Relaxed structures from a DFT study of Si on N's site at the inversion domain boundary of the type IDB* on (10-10) in GaN (P63mc)

They can include metastable forms and reference structures, such as a clean host or a free molecule. Learned potentials proposed many of the starting structures, and made any amorphous part.

A guest at one site (Ga144N143Si, charge -1), relaxed in r2SCAN:
288
Lattice="9.551 0 0 0 10.3685 0 0 0 33.1744" pbc="T T T"
N 3.23 3.205 0.751
N 9.504 3.205 0.751
N 3.216 8.392 0.839
N 9.518 8.392 0.839
Ga 3.212 10.329 0.84
Ga 9.522 10.329 0.84
N 6.367 3.193 0.856
Ga 6.367 5.14 0.878
Ga 0.017 5.157 0.869
Ga 3.166 5.157 0.869
N 6.367 8.385 0.857
Ga 6.367 10.346 0.871
Ga 1.592 2.481 1.561
N 1.592 0.522 1.71
N 1.592 5.918 1.718
N 4.777 0.62 1.787
N 7.957 0.62 1.787
Ga 4.76 2.579 1.797
Ga 7.974 2.579 1.797
N 4.771 5.78 1.79
N 7.963 5.78 1.79
Ga 4.78 7.732 1.785
Ga 7.954 7.732 1.785
Ga 1.592 7.84 1.758
Ga 1.592 0.059 3.635
Si 1.592 3.235 3.623
N 4.843 3.211 3.641
N 7.891 3.211 3.641
Ga 1.592 5.436 3.634
N 1.592 8.439 3.627
N 4.802 8.393 3.611
N 7.932 8.392 3.611
Ga 4.801 10.329 3.626
Ga 7.933 10.329 3.626
Ga 4.759 5.162 3.651
Ga 7.975 5.162 3.651
Ga 6.367 7.73 4.546
N 3.242 0.52 4.602
N 9.492 0.52 4.602
N 6.367 0.61 4.574
Ga 6.367 2.561 4.57
N 6.367 5.791 4.564
N 3.235 5.921 4.591
N 9.499 5.921 4.591
Ga 3.205 7.839 4.56
Ga 9.529 7.839 4.56
Ga 3.354 2.476 4.67
Ga 9.38 2.476 4.67
N 6.367 3.206 6.43
Ga 3.191 5.159 6.386
Ga 6.367 5.152 6.405
Ga 9.543 5.159 6.386
N 3.184 8.399 6.437
N 6.367 8.391 6.395
N 9.55 8.399 6.437
Ga 3.193 10.327 6.449
Ga 6.367 10.336 6.416
Ga 9.541 10.327 6.449
N 3.243 3.217 6.503
N 9.491 3.217 6.503
N 1.592 0.61 7.301
N 4.788 0.594 7.329
N 7.946 0.594 7.329
Ga 1.592 2.594 7.276
N 1.592 5.766 7.288
N 4.781 5.781 7.302
N 7.953 5.781 7.302
Ga 1.592 7.742 7.284
Ga 4.781 7.751 7.285
Ga 7.953 7.751 7.285
Ga 4.805 2.582 7.358
Ga 7.929 2.582 7.358
Ga 1.591 0.663 9.238
Ga 1.591 5.822 9.227
Ga 4.777 5.832 9.236
Ga 7.957 5.832 9.236
N 1.591 7.804 9.241
N 4.777 7.815 9.244
N 7.957 7.815 9.244
Ga 4.78 0.638 9.263
Ga 7.954 0.638 9.263
N 1.591 2.636 9.251
N 4.789 2.615 9.301
N 7.945 2.615 9.301
N 0.006 0.016 10.139
N 3.177 0.016 10.139
Ga 0.002 3.258 10.123
Ga 3.181 3.258 10.123
N 3.184 5.202 10.132
N 6.367 5.205 10.141
N 9.55 5.202 10.132
Ga 0.003 8.44 10.109
Ga 3.18 8.44 10.109
Ga 6.367 8.436 10.12
N 6.367 0.008 10.158
Ga 6.367 3.261 10.16
Ga 0.002 0.671 11.969
Ga 3.181 0.671 11.969
Ga 6.367 0.671 11.981
N 0.002 2.621 11.98
N 3.181 2.621 11.98
N 6.367 2.619 12.004
Ga 0 5.856 11.962
Ga 3.183 5.856 11.963
Ga 6.367 5.857 11.971
N 0 7.805 11.967
N 3.183 7.805 11.967
N 6.367 7.803 11.976
N 1.591 0.027 12.888
N 4.772 0.027 12.889
N 7.962 0.027 12.889
Ga 1.591 3.26 12.882
Ga 4.77 3.259 12.888
Ga 7.964 3.259 12.888
N 1.591 5.214 12.882
N 4.773 5.213 12.885
N 7.961 5.213 12.885
Ga 1.591 8.443 12.873
Ga 4.773 8.443 12.876
Ga 7.961 8.443 12.876
Ga 1.591 0.67 14.716
Ga 4.773 0.67 14.718
Ga 7.961 0.67 14.718
N 1.591 2.623 14.726
N 4.773 2.622 14.73
N 7.961 2.622 14.73
Ga 1.591 5.855 14.713
Ga 4.774 5.855 14.715
Ga 7.96 5.855 14.715
N 1.591 7.807 14.719
N 4.774 7.807 14.721
N 7.96 7.807 14.721
N 0.001 0.03 15.637
N 3.182 0.03 15.637
N 6.367 0.031 15.636
Ga 0.001 3.263 15.635
Ga 3.182 3.263 15.635
Ga 6.367 3.263 15.633
N 0 5.216 15.635
N 3.182 5.216 15.635
N 6.367 5.215 15.634
Ga 0 8.447 15.63
Ga 3.183 8.447 15.63
Ga 6.367 8.447 15.629
Ga 0 0.671 17.468
Ga 3.183 0.671 17.468
Ga 6.367 0.671 17.467
N 0 2.624 17.474
N 3.183 2.624 17.474
N 6.367 2.624 17.473
Ga 0 5.856 17.466
Ga 3.183 5.856 17.466
Ga 6.367 5.856 17.466
N 0 7.808 17.47
N 3.183 7.808 17.47
N 6.367 7.808 17.47
N 1.591 0.032 18.385
N 4.775 0.032 18.384
N 7.959 0.032 18.384
Ga 1.591 3.265 18.383
Ga 4.775 3.265 18.382
Ga 7.959 3.265 18.382
N 1.591 5.217 18.384
N 4.775 5.217 18.383
N 7.959 5.217 18.383
Ga 1.591 8.449 18.382
Ga 4.775 8.449 18.381
Ga 7.959 8.449 18.381
Ga 1.591 0.67 20.221
Ga 4.775 0.67 20.221
Ga 7.959 0.67 20.221
N 1.591 2.624 20.219
N 4.775 2.624 20.219
N 7.959 2.624 20.219
Ga 1.591 5.855 20.22
Ga 4.775 5.855 20.22
Ga 7.959 5.855 20.22
N 1.591 7.808 20.219
N 4.775 7.808 20.219
N 7.959 7.808 20.219
N 0 0.033 21.133
N 3.183 0.033 21.133
N 6.367 0.033 21.133
Ga 0 3.268 21.126
Ga 3.183 3.268 21.126
Ga 6.367 3.268 21.126
N 0 5.217 21.132
N 3.183 5.217 21.132
N 6.367 5.217 21.132
Ga 0 8.452 21.127
Ga 3.183 8.452 21.127
Ga 6.367 8.452 21.127
Ga 0 0.67 22.98
Ga 3.183 0.67 22.98
Ga 6.367 0.67 22.98
N 0 2.614 22.961
N 3.182 2.614 22.961
N 6.367 2.614 22.961
Ga 0 5.855 22.979
Ga 3.183 5.855 22.979
Ga 6.367 5.855 22.979
N 0 7.799 22.963
N 3.183 7.799 22.963
N 6.367 7.799 22.963
Ga 1.591 3.245 23.848
Ga 4.774 3.246 23.844
Ga 7.96 3.246 23.844
N 1.591 0.041 23.855
N 4.775 0.04 23.853
N 7.959 0.04 23.853
N 1.591 5.226 23.854
N 4.775 5.226 23.852
N 7.959 5.226 23.852
Ga 1.591 8.428 23.852
Ga 4.775 8.428 23.85
Ga 7.959 8.428 23.85
N 1.591 3.177 25.785
N 4.773 3.177 25.78
N 7.961 3.177 25.78
Ga 1.591 5.158 25.804
Ga 4.775 5.158 25.801
Ga 7.959 5.158 25.801
N 1.591 8.361 25.791
N 4.774 8.361 25.789
N 7.96 8.361 25.789
Ga 1.591 10.342 25.804
Ga 4.774 10.341 25.802
Ga 7.96 10.341 25.802
N -0.001 0.605 26.68
N 3.184 0.605 26.68
N 6.367 0.604 26.674
Ga -0.001 2.549 26.667
Ga 3.184 2.549 26.667
Ga 6.367 2.548 26.657
N -0.001 5.789 26.681
N 3.184 5.789 26.681
N 6.367 5.79 26.676
Ga 0 7.733 26.677
Ga 3.183 7.733 26.677
Ga 6.367 7.733 26.672
N 3.186 3.189 28.501
N 6.367 3.192 28.484
N 9.548 3.189 28.501
Ga 3.185 5.139 28.53
Ga 6.367 5.14 28.524
Ga 9.549 5.139 28.53
N 0 8.373 28.515
N 3.183 8.373 28.515
N 6.367 8.372 28.509
Ga -0.001 10.322 28.528
Ga 3.184 10.322 28.528
Ga 6.367 10.32 28.52
N 1.591 0.598 29.425
N 4.779 0.598 29.422
N 7.955 0.598 29.422
Ga 1.591 2.553 29.419
Ga 4.786 2.553 29.413
Ga 7.948 2.553 29.413
N 1.591 5.785 29.428
N 4.778 5.785 29.428
N 7.956 5.785 29.428
Ga 1.591 7.738 29.441
Ga 4.777 7.737 29.437
Ga 7.957 7.737 29.437
N 1.592 3.194 31.24
N 4.801 3.198 31.227
N 7.933 3.198 31.227
Ga 1.592 5.147 31.279
Ga 4.78 5.147 31.28
Ga 7.955 5.147 31.28
N 1.592 8.378 31.272
N 4.78 8.376 31.264
N 7.954 8.376 31.264
Ga 1.592 10.331 31.277
Ga 4.782 10.328 31.271
Ga 7.952 10.328 31.271
Ga 3.211 2.561 32.132
Ga 9.524 2.561 32.132
N 3.192 0.606 32.166
N 6.367 0.603 32.191
N 9.542 0.606 32.166
Ga 6.367 2.561 32.199
N 3.187 5.788 32.18
N 6.367 5.787 32.2
N 9.547 5.788 32.18
Ga 3.188 7.736 32.194
Ga 6.367 7.74 32.203
Ga 9.546 7.736 32.194

A guest at one site (Ga144N143Si, charge -1), relaxed in r2SCAN:
288
Lattice="9.551 0 0 0 10.3685 0 0 0 33.1744" pbc="T T T"
N 3.236 3.322 0.831
N 9.498 3.322 0.831
N 3.242 8.294 0.824
N 9.493 8.294 0.824
Ga 3.354 10.254 0.752
Ga 6.367 10.336 0.85
Ga 9.381 10.254 0.752
N 6.367 3.193 0.858
Ga 6.368 5.135 0.871
Ga 3.205 5.242 0.857
Ga 9.53 5.243 0.857
N 6.367 8.381 0.852
Si 1.592 0.633 1.81
N 4.844 0.611 1.786
N 7.891 0.611 1.786
Ga 4.76 2.561 1.773
Ga 7.975 2.561 1.773
Ga 1.592 2.834 1.79
N 1.592 5.839 1.797
N 4.802 5.792 1.813
N 7.933 5.792 1.813
Ga 4.801 7.729 1.799
Ga 7.934 7.729 1.799
Ga 1.592 7.827 1.792
N 4.771 3.18 3.634
N 7.964 3.18 3.634
Ga 4.78 5.134 3.641
Ga 7.955 5.134 3.641
N 4.777 8.388 3.637
N 7.958 8.388 3.637
Ga 4.761 10.349 3.631
Ga 7.975 10.349 3.631
N 1.592 3.318 3.707
Ga 1.592 5.24 3.669
N 1.592 8.292 3.716
Ga 1.592 10.253 3.872
Ga 6.368 2.535 4.54
Ga 0.018 2.552 4.549
Ga 3.166 2.552 4.549
Ga 6.368 7.74 4.545
N 6.368 0.591 4.57
N 3.216 5.789 4.587
N 6.368 5.782 4.569
N 9.519 5.789 4.587
Ga 3.213 7.724 4.577
Ga 9.523 7.724 4.577
N 3.232 0.603 4.679
N 9.504 0.603 4.679
N 3.188 3.195 6.418
N 6.368 3.193 6.397
N 9.548 3.195 6.417
Ga 3.189 5.134 6.417
Ga 6.368 5.138 6.407
Ga 9.547 5.134 6.417
N 3.193 8.382 6.427
N 6.368 8.379 6.401
N 9.542 8.382 6.427
Ga 6.368 10.328 6.409
Ga 3.211 10.327 6.481
Ga 9.525 10.327 6.481
N 1.592 0.579 7.334
N 4.803 0.583 7.346
N 7.933 0.583 7.346
Ga 1.592 2.563 7.289
Ga 4.78 2.561 7.288
Ga 7.956 2.561 7.288
N 1.592 5.769 7.3
N 4.781 5.765 7.308
N 7.955 5.765 7.308
Ga 1.592 7.749 7.284
Ga 4.784 7.745 7.291
Ga 7.952 7.745 7.291
N 1.592 2.64 9.248
N 4.778 2.642 9.249
N 7.958 2.642 9.249
Ga 1.592 5.839 9.237
Ga 4.778 5.836 9.243
Ga 7.958 5.836 9.243
N 1.592 7.82 9.241
N 4.779 7.818 9.245
N 7.956 7.818 9.245
Ga 1.592 0.661 9.261
Ga 4.786 0.662 9.267
Ga 7.949 0.662 9.267
N 3.187 0.026 10.146
N 9.549 0.026 10.146
Ga 0 3.269 10.115
Ga 3.185 3.269 10.115
Ga 6.368 3.269 10.12
N 0.001 5.212 10.135
N 3.183 5.212 10.135
N 6.368 5.212 10.141
Ga 6.368 8.449 10.12
Ga 0 8.45 10.111
Ga 3.185 8.45 10.111
N 6.368 0.023 10.164
Ga 0 0.68 11.975
Ga 3.185 0.68 11.975
Ga 6.368 0.681 11.985
N 0 2.63 11.97
N 3.184 2.63 11.97
N 6.368 2.63 11.974
Ga 0.001 5.865 11.966
Ga 3.184 5.865 11.966
Ga 6.368 5.865 11.971
N 0 7.814 11.967
N 3.184 7.814 11.967
N 6.368 7.812 11.973
N 1.592 0.036 12.887
N 4.774 0.036 12.892
N 7.961 0.036 12.892
Ga 1.592 3.267 12.876
Ga 4.775 3.268 12.878
Ga 7.96 3.268 12.878
N 1.592 5.221 12.882
N 4.775 5.221 12.883
N 7.961 5.221 12.883
Ga 1.592 8.451 12.874
Ga 4.775 8.451 12.877
Ga 7.961 8.451 12.877
Ga 1.592 0.677 14.717
Ga 4.775 0.677 14.72
Ga 7.961 0.677 14.72
N 1.592 2.629 14.719
N 4.776 2.629 14.72
N 7.96 2.629 14.72
Ga 1.592 5.861 14.713
Ga 4.775 5.861 14.715
Ga 7.96 5.861 14.715
N 1.592 7.813 14.717
N 4.776 7.813 14.719
N 7.96 7.813 14.719
N 0.001 0.036 15.635
N 3.183 0.036 15.635
N 6.368 0.036 15.635
Ga 0.001 3.269 15.63
Ga 3.184 3.269 15.63
Ga 6.368 3.269 15.63
N 0.001 5.221 15.632
N 3.184 5.221 15.632
N 6.368 5.221 15.632
Ga 0.001 8.452 15.629
Ga 3.184 8.452 15.629
Ga 6.368 8.452 15.629
Ga 0.001 0.676 17.467
Ga 3.184 0.676 17.467
Ga 6.368 0.676 17.467
N 0 2.628 17.468
N 3.184 2.628 17.468
N 6.368 2.628 17.468
Ga 0 5.86 17.466
Ga 3.184 5.86 17.466
Ga 6.368 5.86 17.466
N 0 7.812 17.466
N 3.184 7.812 17.466
N 6.368 7.812 17.467
N 1.592 0.035 18.38
N 4.776 0.035 18.38
N 7.96 0.035 18.38
Ga 1.592 3.268 18.381
Ga 4.776 3.268 18.381
Ga 7.96 3.268 18.381
N 1.592 5.22 18.38
N 4.776 5.22 18.38
N 7.96 5.22 18.38
Ga 1.592 8.452 18.379
Ga 4.776 8.452 18.38
Ga 7.96 8.452 18.38
Ga 1.592 0.672 20.217
Ga 4.776 0.672 20.218
Ga 7.959 0.672 20.218
N 1.592 2.626 20.215
N 4.776 2.626 20.216
N 7.959 2.626 20.216
Ga 1.592 5.856 20.219
Ga 4.776 5.856 20.219
Ga 7.959 5.856 20.219
N 1.592 7.81 20.214
N 4.776 7.81 20.214
N 7.959 7.81 20.214
N 0.001 0.034 21.126
N 3.183 0.034 21.126
N 6.368 0.034 21.127
Ga 0 3.269 21.126
Ga 3.184 3.269 21.126
Ga 6.368 3.269 21.127
N 0 5.218 21.129
N 3.184 5.218 21.129
N 6.368 5.218 21.129
Ga 0.001 8.453 21.124
Ga 3.183 8.453 21.124
Ga 6.368 8.453 21.124
Ga 0.001 0.67 22.974
Ga 3.182 0.67 22.974
Ga 6.367 0.67 22.975
N 0.001 2.614 22.96
N 3.183 2.614 22.96
N 6.367 2.614 22.961
Ga 0.001 5.854 22.979
Ga 3.183 5.854 22.979
Ga 6.367 5.854 22.979
N 0.001 7.797 22.956
N 3.183 7.797 22.956
N 6.367 7.797 22.957
N 1.592 0.039 23.845
N 4.774 0.038 23.841
N 7.961 0.038 23.84
Ga 4.775 3.244 23.85
Ga 7.96 3.244 23.85
Ga 1.592 8.427 23.847
Ga 4.774 8.427 23.844
Ga 7.961 8.427 23.844
Ga 1.592 3.244 23.851
N 1.592 5.225 23.853
N 4.775 5.225 23.851
N 7.96 5.225 23.851
N 1.592 3.179 25.789
N 4.773 3.179 25.787
N 7.962 3.179 25.787
Ga 1.592 5.158 25.805
Ga 4.774 5.158 25.802
Ga 7.961 5.158 25.802
N 1.592 8.361 25.784
N 4.773 8.361 25.78
N 7.962 8.361 25.78
Ga 1.592 10.343 25.796
Ga 4.77 10.344 25.789
Ga 7.964 10.344 25.789
N 6.367 0.609 26.643
N 0.002 0.606 26.669
N 3.182 0.606 26.669
Ga 0.001 2.55 26.677
Ga 3.182 2.55 26.677
Ga 6.367 2.551 26.668
N 0 5.79 26.68
N 3.184 5.79 26.68
N 6.367 5.789 26.673
Ga 0.001 7.734 26.672
Ga 3.183 7.734 26.672
Ga 6.367 7.731 26.66
N 0.003 3.19 28.514
N 3.181 3.19 28.514
N 6.367 3.192 28.502
Ga 0.001 5.138 28.531
Ga 3.183 5.138 28.531
Ga 6.367 5.137 28.522
N 0 8.373 28.507
N 3.184 8.373 28.507
N 6.367 8.371 28.491
Ga 0.003 10.325 28.52
Ga 3.18 10.325 28.52
Ga 6.367 10.321 28.48
N 1.592 0.598 29.42
N 4.79 0.604 29.377
N 7.944 0.604 29.377
Ga 1.592 2.549 29.447
Ga 4.778 2.555 29.432
Ga 7.957 2.555 29.432
N 1.592 5.785 29.43
N 4.779 5.781 29.425
N 7.956 5.781 29.425
Ga 1.592 7.742 29.437
Ga 4.781 7.734 29.423
Ga 7.954 7.734 29.423
N 4.789 8.378 31.246
N 7.946 8.378 31.246
Ga 4.805 10.332 31.213
Ga 7.93 10.332 31.213
N 1.592 3.183 31.279
N 4.781 3.194 31.26
N 7.953 3.194 31.261
Ga 1.592 5.134 31.278
Ga 4.78 5.14 31.276
Ga 7.954 5.14 31.276
N 1.592 8.39 31.265
Ga 1.592 10.347 31.29
N 3.243 0.609 32.097
N 9.491 0.609 32.097
N 6.367 0.6 32.167
Ga 3.192 2.562 32.217
Ga 6.367 2.556 32.197
Ga 9.543 2.562 32.217
N 3.185 5.794 32.16
N 6.367 5.785 32.198
N 9.55 5.794 32.16
Ga 3.192 7.731 32.161
Ga 6.367 7.738 32.194
Ga 9.543 7.731 32.161

A guest at one site (Ga144N143Si, charge -1), relaxed in r2SCAN:
288
Lattice="9.551 0 0 0 10.3685 0 0 0 33.1744" pbc="T T T"
Ga 0 0.055 0.875
Si 0 3.231 0.861
N 3.252 3.208 0.882
N 6.298 3.208 0.882
Ga 3.168 5.158 0.893
Ga 6.382 5.158 0.893
Ga 0 5.432 0.876
N 0 8.435 0.87
N 3.21 8.389 0.854
N 6.341 8.389 0.854
Ga 3.209 10.326 0.867
Ga 6.342 10.325 0.867
N 1.65 0.52 1.843
N 7.901 0.52 1.843
N 4.775 0.608 1.815
Ga 4.775 2.563 1.818
N 4.775 5.789 1.81
N 1.644 5.918 1.836
N 7.906 5.918 1.836
Ga 4.775 7.731 1.795
Ga 1.613 7.838 1.81
Ga 7.937 7.838 1.81
Ga 1.762 2.48 1.915
Ga 7.788 2.48 1.915
Ga 1.6 5.158 3.625
Ga 4.775 5.152 3.646
Ga 7.951 5.158 3.625
N 4.775 8.38 3.643
Ga 4.775 10.334 3.649
N 1.651 3.204 3.746
N 4.775 3.195 3.676
N 7.899 3.204 3.746
N 1.593 8.39 3.682
N 7.957 8.39 3.682
Ga 1.6 10.327 3.683
Ga 7.95 10.327 3.683
Ga 0 2.569 4.546
N 0 0.615 4.577
N 3.197 0.603 4.597
N 6.354 0.603 4.597
Ga 3.213 2.553 4.624
Ga 6.338 2.553 4.624
N 0 5.777 4.562
N 3.189 5.788 4.58
N 6.362 5.787 4.58
Ga 0 7.724 4.557
Ga 3.188 7.731 4.559
Ga 6.362 7.73 4.559
N 0 3.2 6.418
Ga 0 5.141 6.4
Ga 3.185 5.148 6.415
Ga 6.365 5.148 6.415
N 0 8.387 6.407
N 3.187 8.384 6.412
N 6.364 8.384 6.412
Ga 0 10.334 6.412
Ga 3.189 10.326 6.428
Ga 6.362 10.326 6.428
N 3.198 3.207 6.463
N 6.353 3.206 6.463
N 1.592 0.587 7.306
N 4.775 0.585 7.325
N 7.959 0.587 7.306
Ga 1.588 2.571 7.295
Ga 4.775 2.57 7.336
Ga 7.963 2.571 7.295
N 1.589 5.774 7.297
N 4.775 5.777 7.307
N 7.962 5.774 7.297
Ga 1.591 7.753 7.281
Ga 4.775 7.752 7.29
Ga 7.96 7.753 7.281
Ga 1.591 0.65 9.242
Ga 7.96 0.65 9.242
N 1.59 2.629 9.25
N 7.96 2.629 9.25
Ga 1.59 5.834 9.233
Ga 4.775 5.835 9.241
Ga 7.96 5.834 9.233
N 1.591 7.815 9.237
N 4.775 7.817 9.245
N 7.959 7.815 9.237
Ga 4.775 0.642 9.258
N 4.775 2.621 9.278
N 0 0.019 10.134
N 3.179 0.017 10.139
N 6.372 0.017 10.139
Ga 0 3.26 10.116
Ga 3.179 3.26 10.122
Ga 6.372 3.26 10.122
N 0 5.205 10.13
N 3.181 5.205 10.131
N 6.369 5.205 10.131
Ga 0 8.444 10.108
Ga 3.181 8.443 10.112
Ga 6.369 8.442 10.112
Ga 0 0.674 11.965
Ga 3.182 0.674 11.968
Ga 6.369 0.674 11.968
N 0 2.623 11.968
N 3.181 2.623 11.973
N 6.37 2.623 11.973
Ga 0 5.859 11.961
Ga 3.183 5.858 11.963
Ga 6.368 5.858 11.963
N 0 7.807 11.962
N 3.183 7.807 11.965
N 6.368 7.807 11.965
N 1.59 0.03 12.88
N 4.775 0.03 12.879
N 7.96 0.03 12.88
Ga 1.59 3.262 12.876
Ga 4.775 3.261 12.874
Ga 7.961 3.262 12.876
N 1.591 5.215 12.877
N 4.775 5.215 12.876
N 7.96 5.215 12.877
Ga 1.591 8.445 12.871
Ga 4.775 8.445 12.871
Ga 7.96 8.445 12.871
Ga 1.591 0.672 14.712
Ga 4.775 0.672 14.711
Ga 7.96 0.672 14.712
N 1.591 2.624 14.716
N 4.775 2.625 14.715
N 7.96 2.624 14.716
Ga 1.591 5.857 14.709
Ga 4.775 5.857 14.709
Ga 7.959 5.857 14.709
N 1.591 7.809 14.713
N 4.775 7.809 14.713
N 7.959 7.809 14.713
N 0 0.032 15.628
N 3.183 0.033 15.627
N 6.367 0.033 15.627
Ga 0 3.265 15.626
Ga 3.183 3.265 15.625
Ga 6.367 3.265 15.625
N 0 5.217 15.626
N 3.183 5.217 15.625
N 6.367 5.217 15.625
Ga 0 8.449 15.625
Ga 3.183 8.449 15.624
Ga 6.367 8.449 15.624
Ga 0 0.673 17.462
Ga 3.183 0.673 17.461
Ga 6.367 0.673 17.461
N 0 2.625 17.462
N 3.183 2.625 17.461
N 6.367 2.625 17.461
Ga 0 5.858 17.46
Ga 3.183 5.857 17.46
Ga 6.367 5.857 17.46
N 0 7.81 17.461
N 3.183 7.81 17.461
N 6.367 7.81 17.461
N 1.592 0.033 18.375
N 4.775 0.034 18.375
N 7.959 0.034 18.375
Ga 1.591 3.266 18.374
Ga 4.775 3.266 18.374
Ga 7.959 3.266 18.374
N 1.592 5.218 18.374
N 4.775 5.218 18.374
N 7.959 5.218 18.374
Ga 1.592 8.45 18.376
Ga 4.775 8.45 18.376
Ga 7.959 8.45 18.376
Ga 1.591 0.671 20.214
Ga 4.775 0.672 20.214
Ga 7.96 0.671 20.214
N 1.591 2.625 20.207
N 4.775 2.625 20.207
N 7.96 2.625 20.207
Ga 1.591 5.856 20.214
Ga 4.775 5.856 20.213
Ga 7.96 5.856 20.214
N 1.591 7.81 20.21
N 4.775 7.81 20.21
N 7.96 7.81 20.21
N 0 0.034 21.125
N 3.183 0.034 21.123
N 6.368 0.034 21.123
Ga 0 3.269 21.119
Ga 3.183 3.269 21.116
Ga 6.368 3.269 21.116
N 0 5.218 21.124
N 3.183 5.218 21.121
N 6.368 5.218 21.121
Ga 0 8.454 21.123
Ga 3.183 8.454 21.121
Ga 6.368 8.454 21.121
N 3.182 2.615 22.946
N 6.369 2.615 22.946
Ga 0 0.671 22.976
Ga 3.183 0.671 22.973
Ga 6.368 0.671 22.973
N 0 2.615 22.951
Ga 0 5.856 22.975
Ga 3.182 5.857 22.972
Ga 6.368 5.857 22.972
N 0 7.8 22.956
N 3.182 7.8 22.954
N 6.369 7.8 22.954
N 1.592 0.041 23.847
N 4.775 0.04 23.842
N 7.959 0.041 23.847
Ga 1.592 3.247 23.838
Ga 4.775 3.249 23.827
Ga 7.958 3.247 23.838
N 1.592 5.228 23.845
N 4.775 5.23 23.839
N 7.959 5.228 23.845
Ga 1.592 8.428 23.848
Ga 4.775 8.427 23.842
Ga 7.959 8.428 23.848
N 1.594 3.175 25.771
N 4.775 3.176 25.753
N 7.956 3.175 25.771
Ga 1.593 5.157 25.8
Ga 4.775 5.156 25.793
Ga 7.958 5.157 25.8
N 1.592 8.361 25.785
N 4.775 8.359 25.778
N 7.959 8.361 25.785
Ga 1.592 10.341 25.8
Ga 4.775 10.338 25.793
Ga 7.958 10.341 25.8
Ga 3.194 2.548 26.646
Ga 6.357 2.548 26.646
N 0 0.604 26.672
N 3.187 0.604 26.669
N 6.363 0.604 26.669
Ga 0 2.549 26.652
N 0 5.79 26.673
N 3.186 5.789 26.673
N 6.364 5.789 26.673
Ga 0 7.733 26.675
Ga 3.186 7.732 26.671
Ga 6.365 7.732 26.67
N 0 3.19 28.481
N 3.209 3.194 28.468
N 6.341 3.194 28.468
Ga 0 5.14 28.527
Ga 3.188 5.14 28.528
Ga 6.363 5.14 28.528
N 0 8.374 28.513
N 3.189 8.372 28.506
N 6.362 8.372 28.506
Ga 0 10.324 28.526
Ga 3.191 10.32 28.519
Ga 6.36 10.32 28.519
N 1.601 0.602 29.408
N 4.775 0.6 29.433
N 7.95 0.602 29.408
Ga 1.619 2.558 29.37
Ga 4.775 2.559 29.438
Ga 7.931 2.558 29.37
N 1.595 5.785 29.422
N 4.775 5.783 29.442
N 7.955 5.785 29.422
Ga 1.596 7.733 29.434
Ga 4.775 7.738 29.444
Ga 7.954 7.733 29.434
N 1.639 3.201 31.166
N 7.912 3.201 31.166
N 4.775 3.189 31.272
Ga 4.775 5.136 31.296
Ga 1.574 5.154 31.287
Ga 7.976 5.154 31.287
N 1.624 8.388 31.256
N 4.775 8.381 31.274
N 7.926 8.388 31.256
Ga 1.62 10.325 31.257
Ga 4.775 10.342 31.288
Ga 7.93 10.325 31.257
Ga 0 2.479 31.974
N 0 0.52 32.126
N 0 5.916 32.136
N 3.185 0.617 32.204
N 6.366 0.617 32.204
Ga 3.169 2.577 32.213
Ga 6.382 2.577 32.213
N 3.179 5.777 32.208
N 6.372 5.777 32.208
Ga 3.188 7.73 32.203
Ga 6.362 7.73 32.203
Ga 0 7.837 32.175
